Relaxed surfaces of Bi2Ge2O7 (P21/c)

Miller indices refer to the conventional cell with roughly a = 5.4 Å, b = 9.2 Å, c = 14.7 Å, beta = 113.4°. A slab's termination, or an adsorbate's site, needn't be the most stable one. Unless it was free, the lattice is the bulk crystal's, which may come from another functional.

A (10-2) slab (24 Bi, 24 Ge and 84 O atoms), relaxed in r2SCAN:
132
Lattice="9.2129 0 0 0 14.5684 0 0 0 29.7495" pbc="T T F"
Bi 6.919 2.478 7.493
Bi 6.9 9.762 7.493
O 6.849 4.578 7.62
O 6.97 11.862 7.62
O 5.092 2.336 8.412
O 8.727 9.62 8.412
O 1.438 4.004 8.626
O 3.169 11.288 8.626
O 6.698 7.221 8.922
O 7.122 14.505 8.922
O 8.291 2.42 9.091
Ge 6.875 5.491 9.113
O 5.528 9.705 9.091
Ge 6.944 12.775 9.113
Bi 3.399 4.759 9.275
Bi 1.208 12.043 9.275
O 0.984 0.092 9.719
Ge 0.178 3.716 9.732
O 3.622 7.377 9.719
Ge 4.428 11.001 9.732
O 3.917 0.268 10.028
O 0.689 7.553 10.028
Ge 4.742 1.809 10.067
O 8.311 5.071 10.058
Ge 9.077 9.094 10.067
O 5.509 12.355 10.058
O 5.612 5.054 10.28
O 8.208 12.339 10.28
O 3.512 2.996 10.551
O 1.094 10.28 10.551
Bi 8.188 0.728 10.66
Bi 5.631 8.012 10.66
Ge 2.239 7.204 10.79
Ge 2.368 14.488 10.79
O 6.165 1.932 11.041
O 2.324 5.434 10.983
O 7.655 9.216 11.041
O 2.283 12.718 10.983
O 0.381 2.947 11.303
O 4.225 10.231 11.303
Bi 6.66 4.183 12.198
Bi 7.16 11.467 12.198
O 2.185 0.811 12.287
O 2.422 8.096 12.287
Bi 2.136 3.004 12.548
O 6.604 6.439 12.515
Bi 2.471 10.288 12.548
O 7.216 13.723 12.515
O 4.854 4.15 13.364
O 8.966 11.434 13.364
O 7.109 1.741 13.843
O 1.566 5.412 13.761
O 6.711 9.025 13.843
O 3.041 12.696 13.761
Ge 6.923 0.001 14.01
Ge 6.896 7.285 14.01
O 8.193 4.255 14.079
O 5.626 11.539 14.079
Bi 3.449 6.477 14.206
Bi 1.158 13.761 14.206
O 1.094 2.232 14.497
O 3.512 9.516 14.497
Ge 0.121 5.452 14.696
O 8.467 6.975 14.742
Ge 4.485 12.736 14.696
O 5.353 14.259 14.742
O 3.86 2.117 15.007
O 0.746 9.401 15.007
Ge 4.728 3.639 15.054
Ge 9.092 10.924 15.054
O 5.701 6.859 15.253
O 8.119 14.143 15.253
Bi 8.055 2.614 15.544
Bi 5.764 9.898 15.544
Ge 2.29 1.806 15.739
O 3.587 4.836 15.671
Ge 2.317 9.09 15.739
O 1.02 12.121 15.671
O 2.104 0.066 15.906
O 2.502 7.351 15.906
O 6.172 3.679 15.988
O 7.647 10.963 15.988
O 0.247 4.941 16.385
O 4.359 12.226 16.385
O 1.997 2.652 17.235
Bi 6.742 6.088 17.202
O 2.609 9.937 17.235
Bi 7.077 13.372 17.202
O 7.028 0.995 17.463
O 6.791 8.28 17.463
Bi 2.053 4.908 17.551
Bi 2.553 12.192 17.551
O 4.988 6.144 18.446
O 8.832 13.428 18.446
O 1.558 7.159 18.708
O 3.048 14.443 18.708
O 6.93 3.658 18.767
O 6.889 10.942 18.767
Ge 6.845 1.888 18.959
Ge 6.974 9.172 18.959
Bi 1.025 1.079 19.089
Bi 3.581 8.363 19.089
O 8.119 6.096 19.199
O 5.701 13.38 19.199
O 1.005 4.037 19.47
O 3.601 11.321 19.47
O 5.296 1.539 19.721
O 3.704 4.02 19.692
Ge 0.135 7.282 19.682
O 8.524 8.823 19.721
O 0.902 11.304 19.692
Ge 4.471 14.566 19.682
O 8.229 1.715 20.03
Ge 4.785 5.375 20.018
O 5.591 8.999 20.03
Ge 9.035 12.659 20.018
Bi 8.005 4.332 20.474
Bi 5.814 11.617 20.474
Ge 2.269 3.601 20.637
Ge 2.338 10.885 20.637
O 3.685 6.671 20.659
O 0.922 13.955 20.659
O 2.091 1.87 20.828
O 2.515 9.154 20.828
O 6.044 5.087 21.124
O 7.775 12.372 21.124
O 0.486 6.755 21.337
O 4.121 14.039 21.337
O 2.243 4.513 22.129
O 2.364 11.798 22.129
Bi 2.313 6.614 22.256
Bi 2.294 13.898 22.256
